Relaxed structures: Fm-3m SrF2(111) on P-3m1 MgI2(0001)

1 cell of SrF2(111) on 1 of MgI2(0001), with [1-10] along [11-20]; the film is strained by +1.8% and +1.8% in the plane and −1.5% along its normal. The learned potential PET-MAD placed the film on the substrate, for up to three pairs of terminations. DFT then relaxed up to 6 Å on each side of the interface, with the rest of the substrate held and the rest of the film rigid, and the same atoms of each slab alone.

The interface (12 F, 6 I, 3 Mg and 6 Sr atoms), relaxed in r2SCAN+rVV10:
27
Lattice="4.1553 0 0 -2.0777 3.5986 0 0 0 51.2" pbc="T T F"
I 2.075 1.196 6.716
Mg 2.073 3.593 8.37
I -0.005 2.395 10.031
I 2.078 1.2 13.551
Mg 0 0 15.216
I 0 2.399 16.882
I 2.078 1.213 20.378
Mg 0 0.015 22.047
I 0.001 2.414 23.695
F 0.027 0 26.551
Sr 0.027 2.399 27.33
F 2.106 1.2 28.13
F 0.029 2.399 29.783
Sr 2.107 1.2 30.591
F 0.029 0 31.386
F 2.107 1.2 33.066
Sr 0.029 0 33.868
F 0.029 2.399 34.67
F 0.029 0 36.35
Sr 0.029 2.399 37.151
F 2.107 1.2 37.953
F 0.029 2.399 39.633
Sr 2.103 1.2 40.438
F 0.03 0.002 41.246
F 2.109 1.199 42.898
Sr -2.049 3.597 43.703
F 0.032 2.401 44.477

The strained slab of Fm-3m SrF2(111) alone (12 F and 6 Sr atoms), relaxed in r2SCAN+rVV10:
18
Lattice="4.1553 0 0 -2.0777 3.5986 0 0 0 32" pbc="T T F"
F -2.042 3.595 7.032
Sr 0.033 2.397 7.808
F 2.112 1.198 8.614
F 0.033 2.398 10.262
Sr 2.11 1.2 11.072
F 0.033 0.001 11.877
F 2.11 1.201 13.557
Sr 0.033 0.001 14.359
F 0.033 2.4 15.161
F 0.033 0.001 16.84
Sr 0.033 2.4 17.642
F 2.111 1.2 18.444
F 0.033 2.4 20.124
Sr 2.106 1.201 20.928
F 0.034 0.003 21.737
F 2.113 1.2 23.389
Sr -2.045 3.598 24.194
F 0.036 2.402 24.968
